Relaxed structures: WMn2

One point defect at a time was put into WMn2: W-on-Mn antisite; W vacancy. The perfect cell has 24 atoms. Its lattice was held, and the atoms relaxed.

A neutral W-on-Mn antisite in WMn2 (Fd-3m), 24-atom cell, relaxed in r2SCAN:
{"group": "R-3m", "cell": {"a": 9.376, "c": 11.483}, "sites": [["Mn", "9d", 0, 0.5, 0.5], ["Mn", "18f", 0, 0.2494, 0], ["Mn", "18h", 0.0855, 0.1709, 0.6721], ["W", "3b", 0, 0, 0.5], ["W", "6c", 0, 0, 0.1235], ["W", "18h", 0.0044, 0.5022, 0.8749]]}

A neutral W-on-Mn antisite in WMn2 (Fd-3m), 24-atom cell, relaxed in PBEsol:
{"group": "R-3m", "cell": {"a": 9.343, "c": 11.443}, "sites": [["Mn", "9d", 0, 0.5, 0.5], ["Mn", "18f", 0, 0.2495, 0], ["Mn", "18h", 0.0852, 0.1704, 0.6719], ["W", "3b", 0, 0, 0.5], ["W", "6c", 0, 0, 0.1234], ["W", "18h", 0.0046, 0.5023, 0.8749]]}

A neutral W vacancy in WMn2 (Fd-3m), 24-atom cell, relaxed in r2SCAN:
{"group": "P-43m", "cell": {"a": 6.63}, "sites": [["Mn", "4e", 0.3757, 0.3757, 0.3757], ["Mn", "12i", 0.1244, 0.1244, 0.3686], ["W", "3c", 0, 0.5, 0.5], ["W", "4e", 0.2445, 0.2445, 0.7555]]}

A neutral W vacancy in WMn2 (Fd-3m), 24-atom cell, relaxed in PBEsol:
{"group": "P-43m", "cell": {"a": 6.607}, "sites": [["Mn", "4e", 0.3756, 0.3756, 0.3756], ["Mn", "12i", 0.1243, 0.1243, 0.369], ["W", "3c", 0, 0.5, 0.5], ["W", "4e", 0.2454, 0.2454, 0.7546]]}
